Relaxed structures: P63mc CdBr2(0001) [4H polytype] on I222 Ag2BaSnS4(100)

4 cells of CdBr2(0001) on 1 of Ag2BaSnS4(100), with [1-100] along [010]; the film is strained by +3.5% and +1.4% in the plane and −1.8% along its normal. The learned potential PET-MAD placed the film on the substrate, for up to three pairs of terminations. DFT then relaxed up to 6 Å on each side of the interface, with the rest of the substrate held and the rest of the film rigid, and the same atoms of each slab alone.

The interface (14 Ag, 7 Ba, 32 Br, 16 Cd, 28 S and 7 Sn atoms), relaxed in r2SCAN+rVV10:
104
Lattice="7.1502 0 0 0 8.0893 0 0 0 61.44" pbc="T T F"
S 2.196 6.558 6.945
S 4.952 1.542 6.951
Sn 3.574 0.003 8.134
Ag 6.948 1.439 8.443
Ag 0.205 6.648 8.445
Ba 3.572 4.049 8.504
S 2.067 1.328 9.568
S 5.077 6.768 9.57
S 5.689 2.674 10.461
S 1.454 5.421 10.465
Ag 3.514 1.654 11.705
Ag 3.631 6.452 11.703
Sn 7.149 4.045 11.759
Ba 0 0.001 11.863
S 1.391 2.666 13.164
S 5.759 5.423 13.164
S 4.966 1.379 13.806
S 2.184 6.71 13.806
Sn 3.575 0 15.196
Ag 0 2.521 15.196
Ba 3.575 4.045 15.196
Ag 0 5.568 15.196
S 2.184 1.379 16.587
S 4.966 6.71 16.587
S 5.759 2.666 17.228
S 1.391 5.423 17.228
Ba 0 0 18.619
Ag 3.575 1.523 18.619
Sn 0 4.045 18.619
Ag 3.575 6.566 18.619
S 1.391 2.666 20.009
S 5.759 5.423 20.009
S 4.966 1.379 20.651
S 2.184 6.71 20.651
Sn 3.575 0 22.041
Ag 0 2.521 22.041
Ba 3.575 4.045 22.041
Ag 0 5.568 22.041
S 2.184 1.379 23.432
S 4.966 6.71 23.432
S 5.759 2.666 24.073
S 1.391 5.423 24.073
Ba 0 8.088 25.357
Ag 3.622 2.024 25.501
Sn 0.001 4.044 25.472
Ag 3.53 6.059 25.5
S 1.474 2.702 26.788
S 5.676 5.384 26.788
S 5.083 1.376 27.644
S 2.069 6.705 27.645
Ag 0.15 1.429 28.782
Ag 7.002 6.653 28.783
Ba 3.576 4.041 28.852
Sn 3.578 8.084 29.008
S 2.161 1.486 30.213
S 4.994 6.596 30.218
Br 3.568 4.05 32.909
Br 7.104 2.032 32.961
Br 0.052 6.063 32.987
Br 3.584 8.083 33.084
Cd 5.963 0 34.523
Cd 2.376 2.022 34.464
Cd 5.969 4.041 34.478
Cd 2.384 6.063 34.541
Br 1.163 0.015 36.029
Br 4.764 2.056 36.012
Br 1.222 4.019 36.003
Br 4.785 6.024 36.014
Br 7.123 2.016 39.122
Br 3.548 4.038 39.122
Br 7.123 6.061 39.122
Br 3.548 8.083 39.122
Cd 4.737 2.018 40.649
Cd 1.162 4.04 40.649
Cd 4.737 6.062 40.649
Cd 1.162 8.085 40.649
Br 2.349 2.018 42.178
Br 5.925 4.04 42.178
Br 2.349 6.063 42.178
Br 5.925 8.085 42.178
Br 3.55 0 45.314
Br 7.125 2.022 45.314
Br 3.55 4.044 45.314
Br 7.125 6.066 45.314
Cd 2.36 2.02 46.841
Cd 5.935 4.043 46.841
Cd 2.36 6.065 46.841
Cd 5.935 8.087 46.841
Br 4.747 2.021 48.37
Br 1.172 4.043 48.37
Br 4.747 6.065 48.37
Br 1.172 8.088 48.37
Br 7.105 2.019 51.489
Br 3.53 4.041 51.489
Br 7.105 6.064 51.489
Br 3.53 8.086 51.489
Cd 4.719 2.021 53.005
Cd 1.144 4.043 53.005
Cd 4.719 6.065 53.005
Cd 1.144 8.088 53.005
Br 2.332 2.021 54.522
Br 5.907 4.043 54.522
Br 2.332 6.066 54.522
Br 5.907 8.088 54.522

The strained slab of P63mc CdBr2(0001) [4H polytype] alone (32 Br and 16 Cd atoms), relaxed in r2SCAN+rVV10:
48
Lattice="7.1502 0 0 0 8.0893 0 0 0 34.56" pbc="T T F"
Br 7.149 2.013 6.504
Br 3.573 4.037 6.501
Br 7.147 6.057 6.501
Br 3.574 8.08 6.504
Cd 2.387 2.014 8.022
Cd 5.961 4.036 8.019
Cd 2.386 6.059 8.021
Cd 5.963 8.082 8.022
Br 4.772 2.01 9.539
Br 1.198 4.033 9.537
Br 4.773 6.057 9.536
Br 1.2 8.079 9.537
Br 7.132 2.012 12.659
Br 3.557 4.034 12.659
Br 7.132 6.057 12.659
Br 3.557 8.079 12.659
Cd 4.746 2.014 14.186
Cd 1.171 4.036 14.186
Cd 4.746 6.058 14.186
Cd 1.171 8.081 14.186
Br 2.358 2.014 15.716
Br 5.933 4.036 15.716
Br 2.358 6.059 15.716
Br 5.933 8.081 15.716
Br 7.133 2.018 18.852
Br 3.558 4.04 18.852
Br 7.133 6.062 18.852
Br 3.558 8.085 18.852
Cd 2.369 2.016 20.378
Cd 5.944 4.039 20.378
Cd 2.369 6.061 20.378
Cd 5.944 8.083 20.378
Br 4.756 2.017 21.907
Br 1.181 4.039 21.907
Br 4.756 6.061 21.907
Br 1.181 8.084 21.907
Br 7.113 2.015 25.027
Br 3.538 4.037 25.027
Br 7.113 6.06 25.027
Br 3.538 8.082 25.027
Cd 4.728 2.017 26.543
Cd 1.153 4.039 26.543
Cd 4.728 6.061 26.543
Cd 1.153 8.084 26.543
Br 2.34 2.017 28.059
Br 5.915 4.039 28.059
Br 2.34 6.061 28.059
Br 5.915 8.084 28.059
